Relaxed point defects in Zr3WN6 (Iba2)

Each is one defect in a periodic cell, named by the atoms that it adds and removes. Nearby atoms may have rearranged, and its site needn't be the most stable one. Unless it was free, the lattice is the bulk crystal's, which may come from another functional.

W in place of one N atom (N47W9Zr24, charge +5), loosely relaxed in r2SCAN:
80
Lattice="-10.0288 0 0 0 10.0336 0 0 0 -10.0784" pbc="T T T"
Zr -7.512 2.289 -9.7
Zr -7.507 7.088 -9.668
Zr -2.405 7.922 -9.694
Zr -2.516 2.883 -9.623
Zr -10.013 4.972 -9.336
Zr -5.055 10.016 -9.322
N -3.391 1.235 -8.521
N -3.94 4.037 -8.519
N -6.154 5.894 -8.47
N -1.713 6.284 -8.539
N -6.671 8.741 -8.509
N -0.915 9.117 -8.493
N -8.487 3.703 -8.446
N -1.293 3.671 -8.155
N -6.273 1.319 -8.057
N -8.812 6.358 -8.142
N -3.787 8.656 -8.068
Zr -4.633 2.548 -7.208
W -2.57 5.033 -7.183
Zr -0.378 7.243 -7.185
Zr -5.409 7.455 -7.214
W -2.78 0.009 -7.123
W -7.419 5.035 -7.067
W -7.253 9.99 -7.127
Zr -9.769 2.939 -6.982
W -9.989 0.057 -6.95
N -6.265 3.677 -6.388
N -3.837 6.299 -6.419
N -8.504 1.337 -6.296
N -1.254 1.403 -6.32
N -8.846 8.649 -6.254
N -1.578 8.757 -6.053
N -3.878 0.841 -5.856
N -1.237 5.609 -5.948
N -3.439 3.685 -5.826
N -8.793 4.363 -5.768
N -6.661 6.319 -5.829
N -6.118 9.141 -5.821
Zr -5.008 4.954 -5.029
Zr -2.597 7.091 -4.77
Zr -7.57 7.997 -4.691
Zr -2.466 2.161 -4.62
Zr -7.557 2.877 -4.602
Zr -10.011 5.151 -4.218
Zr -0.623 9.307 -4.188
Zr -4.942 9.998 -4.202
N -0.789 7.069 -3.672
N -3.227 8.75 -3.569
N -6.721 1.225 -3.513
N -1.647 3.882 -3.498
N -6.167 4.053 -3.496
N -3.772 5.893 -3.487
N -1.134 1.036 -3.361
N -8.133 6.319 -3.446
N -8.781 9.168 -3.35
N -3.809 1.342 -2.971
N -8.798 3.694 -3.028
N -6.144 8.674 -2.899
Zr -5.508 2.464 -2.168
W -7.505 5.125 -2.177
Zr -4.469 7.435 -2.17
Zr -0.322 2.572 -2.12
W -7.317 9.889 -2.111
W -2.648 4.799 -2.023
Zr -9.524 7.508 -2.038
W -2.619 0.132 -1.949
N -1.151 8.726 -1.35
N -3.82 3.606 -1.328
N -6.169 6.343 -1.299
N -8.886 1.547 -0.949
N -1.219 4.214 -0.863
N -8.82 5.797 -0.875
N -6.18 0.839 -0.846
N -1.719 1.287 -0.767
N -3.283 6.278 -0.82
N -8.314 8.765 -0.762
N -3.815 9.17 -0.838
N -6.545 3.691 -0.743
Zr -10.002 10.016 -0.101
Zr -5.052 4.999 0

W in place of one N atom (N47W9Zr24, charge +7), loosely relaxed in r2SCAN:
80
Lattice="-10.0288 0 0 0 10.0336 0 0 0 -10.0784" pbc="T T T"
Zr -5.084 4.998 -10.033
Zr -7.472 2.072 -9.844
Zr -2.415 2.887 -9.765
Zr -7.52 7.06 -9.668
Zr -2.389 8.048 -9.706
Zr -0.228 5.17 -9.415
Zr -4.912 0.067 -9.341
N -9.374 1.629 -8.9
N -3.321 1.284 -8.513
N -3.799 4.172 -8.479
N -1.678 6.415 -8.511
N -6.626 8.808 -8.509
N -0.768 9.18 -8.519
N -6.105 5.989 -8.377
N -1.158 3.768 -8.193
N -6.263 1.423 -8.055
N -8.807 6.095 -8.097
N -3.717 8.707 -8.05
W -9.718 0.462 -7.556
Zr -4.533 2.616 -7.251
W -2.603 5.18 -7.199
Zr -5.296 7.551 -7.185
W -7.141 10.009 -7.186
Zr -0.272 7.422 -7.121
W -2.707 10.005 -7.021
W -7.299 5.227 -6.907
N -1.206 1.246 -6.467
Zr -0.25 3.186 -6.425
N -6.178 3.752 -6.378
N -8.823 8.794 -6.372
N -3.753 6.379 -6.288
N -8.691 1.444 -5.97
N -3.862 0.811 -5.863
N -1.129 5.706 -5.928
N -1.672 8.7 -5.851
N -3.323 3.705 -5.826
N -8.666 4.401 -5.823
N -6.088 9.146 -5.828
N -6.539 6.391 -5.712
Zr -4.914 4.975 -4.943
Zr -0.061 9.958 -4.865
Zr -7.489 2.868 -4.713
Zr -2.58 2.074 -4.607
Zr -2.444 7.104 -4.59
Zr -7.525 8.054 -4.637
N -0.926 3.324 -4.313
Zr -5.104 0.027 -4.171
Zr -9.895 5.148 -4.2
N -6.619 1.341 -3.566
N -3.363 8.755 -3.467
N -1.273 0.76 -3.422
N -6.129 4.168 -3.434
N -3.83 5.928 -3.36
N -8.207 6.386 -3.442
N -8.883 9.141 -3.406
N -1.167 6.356 -3.056
N -3.832 1.396 -2.959
N -6.23 8.692 -3.009
N -8.702 3.772 -2.895
Zr -0.355 2.562 -2.357
W -2.653 0.024 -2.233
Zr -5.47 2.587 -2.174
W -7.57 5.147 -2.184
Zr -9.642 7.546 -2.111
Zr -4.675 7.583 -2.098
W -7.533 9.976 -2.034
W -2.654 5.208 -1.921
N -8.783 1.343 -1.534
N -3.806 3.781 -1.341
N -1.217 8.663 -1.277
N -1.166 4.19 -1.058
N -6.186 6.383 -1.149
N -1.667 1.37 -0.919
N -8.854 5.902 -0.866
N -6.191 0.834 -0.848
N -8.289 8.767 -0.787
N -3.853 9.167 -0.821
N -3.307 6.376 -0.689
N -6.636 3.693 -0.62
Zr -0.1 0.141 -0.361

W in place of one N atom (N47W9Zr24, charge -1), loosely relaxed in r2SCAN:
80
Lattice="-10.0288 0 0 0 10.0336 0 0 0 -10.0784" pbc="T T T"
Zr -4.97 5.004 -10.041
Zr -7.625 2.2 -9.684
Zr -2.503 7.911 -9.652
Zr -2.5 2.909 -9.608
Zr -7.588 7.142 -9.622
Zr -10.026 5.05 -9.31
Zr -4.934 10.031 -9.298
N -1 9.038 -8.556
N -3.363 1.248 -8.526
N -8.419 3.798 -8.486
N -3.924 4.058 -8.498
N -6.175 5.94 -8.503
N -1.766 6.29 -8.476
N -6.612 8.771 -8.505
N -8.911 6.491 -8.18
N -6.246 1.382 -8.053
N -1.265 3.722 -8.098
N -3.804 8.593 -8.146
W -9.732 0.26 -7.478
W -7.169 0.003 -7.153
Zr -4.529 2.461 -7.171
Zr -5.369 7.488 -7.208
W -2.316 10.02 -7.182
W -2.498 5.116 -7.088
Zr -0.409 7.432 -7.149
Zr -9.739 2.922 -7.03
W -7.353 4.933 -7.046
N -6.21 3.637 -6.386
N -1.132 1.387 -6.31
N -3.79 6.335 -6.301
N -8.863 8.727 -6.299
N -8.439 1.322 -6.029
N -3.833 0.851 -5.86
N -3.412 3.7 -5.788
N -8.744 4.381 -5.809
N -1.184 5.696 -5.839
N -6.622 6.275 -5.824
N -1.793 8.691 -5.814
N -6.108 9.044 -5.793
Zr -4.973 4.985 -5.002
Zr -0.103 9.941 -4.885
Zr -7.629 7.948 -4.75
Zr -2.543 2.058 -4.654
Zr -7.591 2.821 -4.623
Zr -2.495 7.092 -4.572
Zr -4.906 10.005 -4.261
Zr -9.975 5.046 -4.155
N -6.714 1.219 -3.495
N -1.772 3.75 -3.45
N -6.217 4.088 -3.454
N -8.325 6.291 -3.482
N -3.396 8.7 -3.513
N -1.182 0.918 -3.386
N -3.876 5.876 -3.431
N -8.833 9.179 -3.394
N -8.922 3.508 -3.165
N -3.856 1.389 -3.041
N -1.172 6.386 -2.995
N -6.192 8.646 -2.892
Zr -5.486 2.456 -2.16
Zr -0.415 2.508 -2.151
Zr -9.582 7.502 -2.164
W -2.523 4.851 -2.097
W -7.377 5.124 -2.06
Zr -4.499 7.489 -2.141
W -7.334 9.882 -2.147
W -2.488 0.015 -2.016
N -1.229 8.714 -1.408
N -3.821 3.661 -1.306
N -6.21 6.356 -1.349
N -8.93 1.529 -1.03
N -8.828 5.818 -0.869
N -3.851 9.205 -0.854
N -6.229 0.865 -0.823
N -1.789 1.292 -0.809
N -6.682 3.746 -0.77
N -1.19 4.194 -0.834
N -8.369 8.748 -0.787
N -3.417 6.321 -0.726
Zr -0.005 0.004 -0.167

W in place of one N atom (N47W9Zr24, charge +2, atomic moments summing to 0.8 μB), loosely relaxed in r2SCAN:
80
Lattice="-10.0288 0 0 0 10.0336 0 0 0 -10.0784" pbc="T T T"
Zr -7.553 2.235 -9.743
Zr -2.494 2.958 -9.652
Zr -7.545 7.127 -9.664
Zr -2.444 7.929 -9.727
Zr -4.997 0.008 -9.325
Zr -9.999 5.006 -9.336
N -0.93 8.989 -8.632
N -3.336 1.271 -8.516
N -8.41 3.746 -8.507
N -3.937 4.064 -8.545
N -6.133 5.958 -8.532
N -1.748 6.27 -8.522
N -6.623 8.778 -8.524
N -8.834 6.413 -8.175
N -1.255 3.698 -8.126
N -3.756 8.677 -8.053
N -6.273 1.362 -8.048
W -9.92 0.067 -7.315
Zr -4.585 2.581 -7.223
Zr -0.385 7.351 -7.218
Zr -5.396 7.464 -7.214
W -2.723 0.046 -7.115
Zr -9.723 2.838 -7.073
W -7.424 4.962 -7.086
W -2.498 5.117 -7.119
W -7.239 10.017 -7.145
N -1.214 1.397 -6.385
N -6.24 3.668 -6.409
N -3.778 6.354 -6.359
N -8.784 8.681 -6.314
N -8.538 1.269 -5.984
N -1.454 8.864 -5.957
N -3.881 0.838 -5.868
N -1.187 5.741 -5.898
N -6.62 6.306 -5.85
N -3.418 3.7 -5.829
N -8.779 4.365 -5.848
N -6.11 9.124 -5.817
Zr -4.981 5.006 -5.036
Zr -9.996 0.022 -4.752
Zr -2.485 2.111 -4.652
Zr -7.568 7.952 -4.74
Zr -7.574 2.871 -4.626
Zr -2.476 7.169 -4.623
Zr -10.025 5.029 -4.196
Zr -4.964 10.006 -4.202
N -3.379 8.734 -3.562
N -6.735 1.243 -3.49
N -1.726 3.774 -3.49
N -6.18 4.091 -3.497
N -3.821 5.918 -3.496
N -8.286 6.279 -3.504
N -1.165 0.969 -3.36
N -8.805 9.114 -3.369
N -8.873 3.573 -3.136
N -1.14 6.469 -3.122
N -3.829 1.376 -3.029
N -6.175 8.684 -2.89
Zr -5.481 2.511 -2.197
Zr -9.597 7.509 -2.175
Zr -4.483 7.503 -2.185
Zr -0.371 2.563 -2.132
W -2.559 4.895 -2.11
W -7.433 5.179 -2.137
W -7.332 9.923 -2.108
W -2.51 0.108 -2.013
N -3.797 3.69 -1.37
N -6.2 6.361 -1.381
N -1.218 8.738 -1.4
N -8.869 1.505 -1.064
N -1.19 4.231 -0.865
N -8.81 5.808 -0.893
N -6.183 0.852 -0.839
N -1.755 1.319 -0.789
N -6.611 3.734 -0.785
N -3.355 6.326 -0.8
N -8.348 8.754 -0.786
N -3.824 9.208 -0.841
Zr -9.999 10.008 -0.185
Zr -5.004 5.022 -0.017

W in place of one N atom (N47W9Zr24, charge +4, atomic moments summing to 0.8 μB), loosely relaxed in r2SCAN:
80
Lattice="-10.0288 0 0 0 10.0336 0 0 0 -10.0784" pbc="T T T"
Zr -7.516 2.283 -9.704
Zr -7.497 7.102 -9.667
Zr -2.393 7.919 -9.687
Zr -2.514 2.878 -9.624
Zr -10.014 4.967 -9.333
Zr -5.06 10.004 -9.323
N -3.389 1.236 -8.52
N -8.486 3.698 -8.452
N -3.948 4.029 -8.526
N -6.159 5.876 -8.465
N -1.714 6.271 -8.546
N -6.652 8.733 -8.526
N -0.909 9.087 -8.495
N -1.291 3.66 -8.152
N -6.28 1.32 -8.063
N -8.807 6.356 -8.148
N -3.788 8.655 -8.053
Zr -4.637 2.55 -7.21
W -2.566 5.036 -7.179
Zr -0.371 7.251 -7.191
Zr -5.425 7.486 -7.194
W -2.793 0.013 -7.117
W -7.399 5.045 -7.098
W -7.279 10.016 -7.122
W -10.007 0.056 -6.958
Zr -9.759 2.932 -6.984
N -6.265 3.675 -6.384
N -3.843 6.297 -6.44
N -8.498 1.334 -6.271
N -1.259 1.398 -6.303
N -8.848 8.639 -6.236
N -1.595 8.752 -6.061
N -1.243 5.617 -5.945
N -3.89 0.854 -5.85
N -3.443 3.686 -5.824
N -8.802 4.346 -5.761
N -6.689 6.316 -5.828
N -6.119 9.152 -5.812
Zr -5.016 4.96 -5.034
Zr -2.591 7.106 -4.782
Zr -7.56 8.002 -4.697
Zr -2.469 2.163 -4.621
Zr -7.553 2.884 -4.61
Zr -10.002 5.155 -4.225
Zr -0.587 9.332 -4.235
Zr -4.939 9.985 -4.207
N -0.775 7.093 -3.695
N -3.212 8.759 -3.554
N -6.722 1.224 -3.513
N -1.64 3.884 -3.499
N -6.159 4.053 -3.5
N -3.763 5.896 -3.492
N -1.131 1.033 -3.364
N -8.131 6.323 -3.439
N -8.777 9.175 -3.337
N -3.809 1.338 -2.964
N -8.793 3.699 -3.014
N -6.13 8.674 -2.885
Zr -5.51 2.462 -2.172
W -7.526 5.124 -2.171
Zr -4.465 7.427 -2.169
Zr -0.328 2.566 -2.117
W -7.312 9.889 -2.117
W -2.622 0.116 -1.958
W -2.649 4.797 -2.028
Zr -9.528 7.523 -2.042
N -3.821 3.602 -1.333
N -6.165 6.348 -1.289
N -1.154 8.708 -1.316
N -8.893 1.552 -0.947
N -1.218 4.213 -0.864
N -8.828 5.803 -0.876
N -6.18 0.844 -0.843
N -1.715 1.283 -0.768
N -3.278 6.27 -0.824
N -8.315 8.77 -0.76
N -3.816 9.161 -0.831
N -6.546 3.691 -0.745
Zr -10.001 10.014 -0.091
Zr -5.052 4.994 -0.005

W in place of one N atom (N47W9Zr24, charge +6, atomic moments summing to 0.7 μB), loosely relaxed in r2SCAN:
80
Lattice="-10.0288 0 0 0 10.0336 0 0 0 -10.0784" pbc="T T T"
Zr -5.051 5.004 -10.077
Zr -7.505 2.301 -9.7
Zr -7.508 7.09 -9.667
Zr -2.403 7.91 -9.715
Zr -2.515 2.891 -9.628
Zr -10.013 4.968 -9.332
Zr -5.053 10.012 -9.347
N -3.375 1.234 -8.516
N -3.934 4.041 -8.516
N -6.159 5.887 -8.465
N -1.713 6.286 -8.538
N -6.65 8.741 -8.522
N -0.892 9.14 -8.497
N -8.491 3.697 -8.429
N -1.29 3.664 -8.155
N -6.255 1.317 -8.068
N -8.814 6.358 -8.137
N -3.775 8.651 -8.059
Zr -4.629 2.557 -7.202
W -2.578 5.033 -7.182
Zr -0.383 7.225 -7.179
Zr -5.416 7.445 -7.206
W -2.817 0.006 -7.13
W -7.415 5.03 -7.072
W -7.227 10 -7.149
Zr -9.782 2.961 -6.959
W -9.998 0.033 -6.95
N -8.51 1.319 -6.385
N -6.264 3.675 -6.381
N -3.838 6.299 -6.417
N -1.242 1.372 -6.31
N -8.862 8.663 -6.237
N -1.567 8.764 -6.053
N -3.886 0.849 -5.857
N -1.236 5.596 -5.95
N -3.435 3.686 -5.824
N -8.791 4.362 -5.757
N -6.664 6.318 -5.828
N -6.125 9.142 -5.828
Zr -5.006 4.954 -5.026
Zr -2.599 7.088 -4.77
Zr -7.571 7.992 -4.681
Zr -2.472 2.165 -4.604
Zr -7.541 2.894 -4.582
Zr -10.009 5.151 -4.213
Zr -0.649 9.299 -4.161
Zr -4.945 9.996 -4.205
N -0.779 7.076 -3.688
N -3.228 8.752 -3.577
N -6.727 1.227 -3.515
N -1.642 3.877 -3.498
N -6.164 4.052 -3.493
N -3.769 5.89 -3.484
N -8.128 6.321 -3.438
N -1.144 1.037 -3.346
N -8.787 9.174 -3.35
N -3.814 1.344 -2.978
N -8.793 3.7 -3.017
N -6.149 8.672 -2.911
Zr -5.506 2.466 -2.165
W -7.51 5.127 -2.165
Zr -4.472 7.433 -2.172
Zr -0.321 2.58 -2.112
W -7.319 9.89 -2.126
W -2.624 0.144 -1.95
W -2.65 4.801 -2.027
Zr -9.519 7.501 -2.036
N -1.151 8.725 -1.363
N -3.82 3.609 -1.329
N -6.168 6.35 -1.289
N -6.184 0.841 -0.851
N -8.896 1.56 -0.924
N -1.22 4.219 -0.864
N -8.82 5.795 -0.871
N -1.726 1.287 -0.763
N -3.278 6.28 -0.822
N -8.314 8.762 -0.768
N -3.812 9.162 -0.841
N -6.542 3.697 -0.742
Zr -10 10.008 -0.128

W in place of one N atom (N47W9Zr24, charge +8, atomic moments summing to 0.8 μB), loosely relaxed in r2SCAN:
80
Lattice="-10.0288 0 0 0 10.0336 0 0 0 -10.0784" pbc="T T T"
Zr -5.078 5.008 -10.039
Zr -7.441 2.074 -9.838
Zr -2.418 2.888 -9.774
Zr -7.517 7.06 -9.672
Zr -2.391 8.048 -9.71
Zr -0.227 5.167 -9.423
Zr -4.916 0.055 -9.333
N -9.287 1.533 -8.862
N -3.324 1.276 -8.507
N -3.796 4.171 -8.478
N -1.671 6.416 -8.512
N -6.614 8.796 -8.508
N -0.844 9.203 -8.509
N -6.109 5.976 -8.382
N -1.148 3.754 -8.214
N -6.27 1.413 -8.052
N -8.81 6.097 -8.094
N -3.728 8.7 -8.043
W -9.811 0.458 -7.499
Zr -4.547 2.612 -7.251
W -2.619 5.17 -7.204
Zr -5.302 7.529 -7.201
W -7.143 9.977 -7.167
Zr -0.293 7.399 -7.14
W -2.735 10.003 -7.037
W -7.304 5.226 -6.907
N -1.246 1.286 -6.469
N -8.816 8.879 -6.532
Zr -0.256 3.221 -6.426
N -6.183 3.753 -6.379
N -3.747 6.38 -6.295
N -8.718 1.441 -5.969
N -3.879 0.815 -5.861
N -1.12 5.702 -5.934
N -6.084 9.173 -5.856
N -3.325 3.709 -5.83
N -8.662 4.409 -5.81
N -1.635 8.717 -5.843
N -6.541 6.401 -5.721
Zr -4.916 4.98 -4.945
Zr -0.073 9.973 -4.808
Zr -7.49 2.871 -4.711
Zr -2.586 2.089 -4.612
Zr -2.432 7.114 -4.593
Zr -7.489 8.035 -4.572
N -0.923 3.326 -4.312
Zr -5.078 0.042 -4.161
Zr -9.895 5.149 -4.191
N -6.627 1.33 -3.557
N -3.35 8.764 -3.462
N -1.275 0.782 -3.415
N -6.127 4.161 -3.443
N -3.826 5.934 -3.368
N -8.199 6.378 -3.439
N -8.888 9.103 -3.428
N -1.169 6.359 -3.055
N -3.829 1.396 -2.951
N -6.22 8.679 -3.039
N -8.697 3.764 -2.889
Zr -0.359 2.566 -2.35
W -2.653 0.026 -2.21
Zr -5.463 2.6 -2.181
W -7.569 5.132 -2.171
Zr -9.643 7.536 -2.108
Zr -4.664 7.576 -2.103
W -7.524 10.012 -2.023
W -2.655 5.209 -1.928
N -8.778 1.339 -1.535
N -3.803 3.783 -1.346
N -1.212 8.662 -1.272
N -6.181 6.391 -1.15
N -1.167 4.189 -1.064
N -6.186 0.823 -0.85
N -1.65 1.363 -0.908
N -8.848 5.894 -0.866
N -8.286 8.773 -0.795
N -3.851 9.172 -0.818
N -3.306 6.375 -0.694
N -6.631 3.699 -0.634
Zr -0.084 0.125 -0.331

W in place of one Zr atom (N48W9Zr23, charge +2), loosely relaxed in r2SCAN:
80
Lattice="-10.0288 0 0 0 10.0336 0 0 0 -10.0784" pbc="T T T"
Zr -4.993 5.004 -10.06
Zr -7.509 2.13 -9.702
Zr -2.48 2.864 -9.618
Zr -7.546 7.108 -9.633
Zr -2.526 7.883 -9.628
Zr -4.99 0.021 -9.209
Zr -10.009 4.986 -9.17
N -9.195 1.122 -8.612
N -1.06 9.044 -8.558
N -3.365 1.26 -8.529
N -3.853 4.066 -8.506
N -6.087 5.999 -8.534
N -1.684 6.23 -8.485
N -6.755 8.778 -8.472
N -8.375 3.649 -8.408
N -6.27 1.373 -8.077
N -8.819 6.386 -8.072
N -3.824 8.622 -8.107
N -1.071 3.496 -8.037
W -9.561 2.424 -7.423
Zr -5.403 7.486 -7.264
Zr -4.601 2.553 -7.241
Zr -0.393 7.545 -7.244
W -2.482 0.086 -7.025
W -2.537 5.136 -6.995
W -7.384 9.912 -7.028
W -7.514 5.005 -6.925
N -1.198 1.359 -6.478
N -6.265 3.689 -6.365
N -8.746 8.736 -6.364
N -3.77 6.362 -6.34
N -8.491 1.436 -6.004
N -3.805 0.774 -5.866
N -1.183 5.795 -5.851
N -1.619 8.758 -5.851
N -6.145 9.253 -5.853
N -3.403 3.717 -5.827
N -8.842 4.332 -5.827
N -6.625 6.328 -5.82
Zr -10.012 0.033 -5.09
Zr -5.009 4.993 -4.999
Zr -2.513 2.126 -4.586
Zr -7.57 2.909 -4.591
Zr -2.476 7.139 -4.554
Zr -7.527 7.931 -4.558
Zr -4.984 0.004 -4.156
Zr -0.033 5.012 -4.159
N -1.051 1.012 -3.56
N -6.746 1.258 -3.47
N -6.122 4.04 -3.48
N -3.921 5.994 -3.493
N -3.335 8.773 -3.469
N -8.971 9.049 -3.517
N -1.723 3.763 -3.438
N -8.31 6.27 -3.444
N -3.813 1.396 -3.041
N -8.848 3.615 -3.046
N -1.194 6.401 -3.02
N -6.216 8.656 -3.032
Zr -5.439 2.539 -2.207
Zr -0.409 2.47 -2.223
Zr -9.62 7.544 -2.209
Zr -4.609 7.479 -2.206
W -7.486 0.072 -1.994
W -2.485 4.908 -1.956
W -7.549 5.115 -2
W -2.574 9.953 -1.984
N -1.275 8.681 -1.363
N -8.779 1.323 -1.307
N -3.762 3.656 -1.301
N -6.265 6.331 -1.321
N -6.186 0.759 -0.828
N -1.655 1.284 -0.84
N -6.634 3.686 -0.757
N -1.18 4.237 -0.783
N -8.853 5.752 -0.8
N -3.402 6.309 -0.785
N -8.407 8.709 -0.806
N -3.856 9.252 -0.825
Zr -0.065 9.962 -0.112

W in place of one Zr atom (N48W9Zr23, charge +1, atomic moments summing to 0.9 μB), loosely relaxed in r2SCAN:
80
Lattice="-10.0288 0 0 0 10.0336 0 0 0 -10.0784" pbc="T T T"
Zr -4.995 5.005 -10.07
Zr -7.521 2.148 -9.677
Zr -2.469 2.869 -9.586
Zr -7.537 7.119 -9.623
Zr -2.521 7.895 -9.62
Zr -5.007 0.018 -9.21
Zr -10.011 4.98 -9.158
N -9.204 1.132 -8.612
N -6.068 6.012 -8.558
N -1.056 9.052 -8.56
N -3.379 1.267 -8.531
N -3.863 4.069 -8.507
N -1.684 6.254 -8.483
N -6.734 8.78 -8.475
N -8.373 3.681 -8.417
N -6.275 1.378 -8.076
N -8.802 6.377 -8.059
N -3.8 8.645 -8.079
N -1.108 3.563 -8.019
W -9.609 2.368 -7.369
Zr -5.404 7.469 -7.26
Zr -4.609 2.555 -7.234
Zr -0.381 7.556 -7.232
W -2.516 0.056 -7.039
W -7.571 4.968 -6.954
W -2.508 5.121 -7.008
W -7.377 9.926 -7.001
N -1.179 1.355 -6.511
N -6.275 3.677 -6.356
N -3.765 6.353 -6.351
N -8.746 8.709 -6.361
N -8.44 1.412 -5.999
N -3.807 0.783 -5.864
N -1.167 5.799 -5.851
N -1.617 8.74 -5.853
N -3.394 3.711 -5.831
N -8.87 4.299 -5.826
N -6.632 6.323 -5.839
N -6.14 9.242 -5.839
Zr -10.008 0.038 -5.115
Zr -5.019 4.996 -5.025
Zr -2.513 2.124 -4.594
Zr -7.555 2.91 -4.597
Zr -2.483 7.132 -4.57
Zr -7.526 7.918 -4.569
Zr -4.985 0.005 -4.151
Zr -0.039 5.006 -4.155
N -1.054 1.002 -3.56
N -6.743 1.261 -3.462
N -6.114 4.037 -3.485
N -3.931 5.994 -3.502
N -3.335 8.773 -3.471
N -8.967 9.051 -3.521
N -1.723 3.759 -3.439
N -8.314 6.265 -3.449
N -3.81 1.4 -3.044
N -8.844 3.615 -3.041
N -1.193 6.404 -3.026
N -6.217 8.658 -3.027
Zr -5.437 2.543 -2.204
Zr -0.409 2.463 -2.224
Zr -4.604 7.477 -2.21
Zr -9.617 7.553 -2.214
W -7.483 0.075 -1.997
W -2.48 4.906 -1.952
W -7.562 5.122 -1.998
W -2.57 9.956 -1.983
N -1.271 8.686 -1.367
N -8.783 1.324 -1.305
N -3.758 3.658 -1.305
N -6.266 6.335 -1.326
N -6.191 0.765 -0.822
N -1.657 1.286 -0.838
N -6.63 3.687 -0.76
N -1.17 4.236 -0.787
N -8.855 5.763 -0.802
N -3.395 6.315 -0.788
N -8.409 8.714 -0.805
N -3.855 9.257 -0.822
Zr -0.061 9.968 -0.108
